Relaxed structures: Pt2Ge on In2AsP(001)

The contact is strained to fit the semiconductor's face, in one or more orientations, and the learned potential PET-MAD chose the terminations. DFT then relaxed each cell, with the semiconductor's middle held.

A periodic cell with two interfaces (As15Ge31In39P21Pt65), relaxed in r2SCAN:
171
Lattice="-8.4947 4.2479 0 -4.2473 -8.4958 0 -1.1306 -4.1252 39.1519" pbc="T T T"
As -10.618 -4.248 0
As -6.371 -4.248 0
As -2.124 -4.248 0
As -6.371 0 0
As -2.124 0 0
In -6.371 -6.372 1.548
In -10.618 -2.124 1.548
In -6.371 -2.124 1.548
In -2.124 -2.124 1.548
In -6.371 2.124 1.548
P -8.495 -6.372 3.001
P -4.247 -6.372 3.001
P -8.495 -2.124 3.001
P -4.247 -2.124 3.001
P -8.495 2.124 3.001
In -4.247 -8.496 4.454
In -8.495 -4.248 4.454
In -4.247 -4.248 4.454
In -8.495 0 4.454
In -4.247 0 4.454
As -10.618 -4.248 6.001
As -6.371 -4.248 6.001
As -2.124 -4.248 6.001
As -6.371 0 6.001
As -2.124 0 6.001
In -10.467 -2.14 7.468
In -6.452 2.12 7.482
In -6.337 -6.392 7.609
In -6.362 -2.126 7.601
In -2.144 -2.09 7.602
P -8.409 -2.381 9.15
P -4.264 -2.129 9.078
P -8.521 1.98 9.127
P -4.528 -7.175 9.479
P -8.424 -7.135 9.663
Pt -10.935 -2.189 9.991
Pt -10.533 -6.333 10.088
In -4.075 -4.371 10.241
Pt -6.403 -6.027 10.286
In -8.768 -0.201 10.464
Pt -4.277 -9.063 10.754
Pt -4.535 -0.622 10.814
In -7.781 -3.807 11.261
In -2.242 -1.617 11.802
Pt -8.555 -6.462 11.969
Ge -10.742 -4.985 12.299
Pt -2.225 -4.25 12.318
Pt -5.392 -4.7 12.517
Pt -10.007 -2.673 12.509
Pt -5.961 -7.537 12.586
Ge -5.24 -2.265 12.595
Pt -7.596 -1.316 12.717
Pt -8.182 1.46 12.694
Ge -5.869 0.432 13.078
Ge -3.779 -6.499 13.345
Ge -7.359 -5.698 14.13
Pt -12.495 -4.643 14.227
Pt -9.93 -5.961 14.465
Pt -6.671 -3.288 14.494
Ge -9.796 0.879 14.499
Ge -6.617 -8.636 14.662
Pt -3.727 -4.387 14.695
Ge -8.945 -2.326 14.692
Pt -4.703 -1.003 14.73
Pt -7.935 -7.124 16.143
Pt -2.498 -2.026 16.296
Pt -9.937 -0.798 16.302
Pt -8.192 1.554 16.324
Ge -11.254 -4.716 16.399
Pt -8.864 -4.117 16.383
Pt -6.101 -5.062 16.483
Ge -4.894 -2.82 16.546
Ge -5.966 0.517 16.475
Pt -5.18 -7.98 16.591
Ge -3.768 -5.916 16.63
Pt -7.228 -1.613 16.578
Pt -9.704 -6.12 18.202
Pt -10.708 -2.892 18.17
Pt -4.403 -0.76 18.18
Pt -3.248 -3.968 18.309
Ge -9.465 1.097 18.439
Ge -6.379 -8.563 18.619
Ge -7.415 -5.297 18.558
Ge -8.442 -2.135 18.608
Pt -12.355 -5.206 18.726
Pt -5.968 -3.104 18.787
Pt -7.065 0.113 18.843
Pt -4.939 -6.251 18.893
Pt -8.032 -7.278 20.21
Pt -9.196 -4.17 20.217
Pt -10.175 -0.971 20.28
Ge -11.69 -3.234 20.431
Pt -2.93 -2.072 20.36
Ge -10.617 -6.382 20.509
Ge -5.252 -1.028 20.526
Ge -4.144 -4.348 20.625
Pt -8.679 1.375 20.788
Pt -5.439 -8.304 20.868
Pt -6.49 -4.903 20.875
Pt -7.489 -1.893 20.886
Ge -8.069 -3.745 22.542
Pt -10.393 -2.866 22.468
Ge -6.025 -10.255 22.617
Pt -8.23 -9.07 22.605
Ge -7.03 -6.864 22.558
Pt -9.313 -5.94 22.564
Ge -9.062 -0.712 22.571
Pt -4.669 -6.164 22.66
Pt -12.086 -5.199 22.73
Pt -2.933 -3.954 22.74
Pt -6.743 0.186 22.681
Pt -5.733 -2.916 22.928
Pt -5.871 -8.377 24.236
Ge -3.431 -7.618 24.338
Pt -8.961 1.153 24.287
Ge -10.839 -6.483 24.47
Ge -5.471 -0.94 24.498
Pt -7.179 -4.935 24.555
Ge -4.577 -4.345 24.586
Pt -10.107 -1.415 24.842
Ge -8.583 -3.173 25.684
Ge -7.205 -7.165 25.884
Pt -6.51 -10.324 25.962
Pt -4.881 -6.457 26.06
Pt -6.224 -2.647 26.08
Pt -7.147 0.251 26.284
Pt -9.392 -5.968 26.417
Pt -10.864 -3.656 26.47
Ge -9.585 0.337 26.571
Pt -8.733 -8.815 26.697
Pt -3.509 -4.175 26.851
Pt -4.748 -8.717 27.696
In -5.926 -4.649 27.944
In -11.497 -6.343 28.147
Pt -8.419 -3.721 28.141
In -6.986 -1.372 28.419
Pt -6.942 -7.427 28.548
In -3.398 -6.453 28.537
In -3.412 -2.001 28.509
P -8.591 -5.945 28.656
Pt -9.217 0.214 29.123
P -5.36 -10.131 29.51
P -9.55 -2.17 29.527
P -5.441 -6.394 30.142
P -5.31 -1.963 30.247
P -9.979 -6.162 30.302
In -5.361 -8.536 31.575
In -9.604 -8.344 31.617
In -5.432 -4.183 31.557
In -9.63 -3.899 31.552
In -9.617 0.092 31.653
As -11.749 -8.373 33.151
As -7.502 -8.373 33.151
As -11.749 -4.125 33.151
As -7.502 -4.125 33.151
As -3.254 -4.125 33.151
In -7.502 -10.497 34.699
In -11.749 -6.249 34.699
In -7.502 -6.249 34.699
In -3.254 -6.249 34.699
In -7.502 -2.001 34.699
P -5.378 -10.497 36.152
P -9.625 -6.249 36.152
P -5.378 -6.249 36.152
P -9.625 -2.001 36.152
P -5.378 -2.001 36.152
In -9.625 -8.373 37.605
In -5.378 -8.373 37.605
In -9.625 -4.125 37.605
In -5.378 -4.125 37.605
In -9.625 0.123 37.605
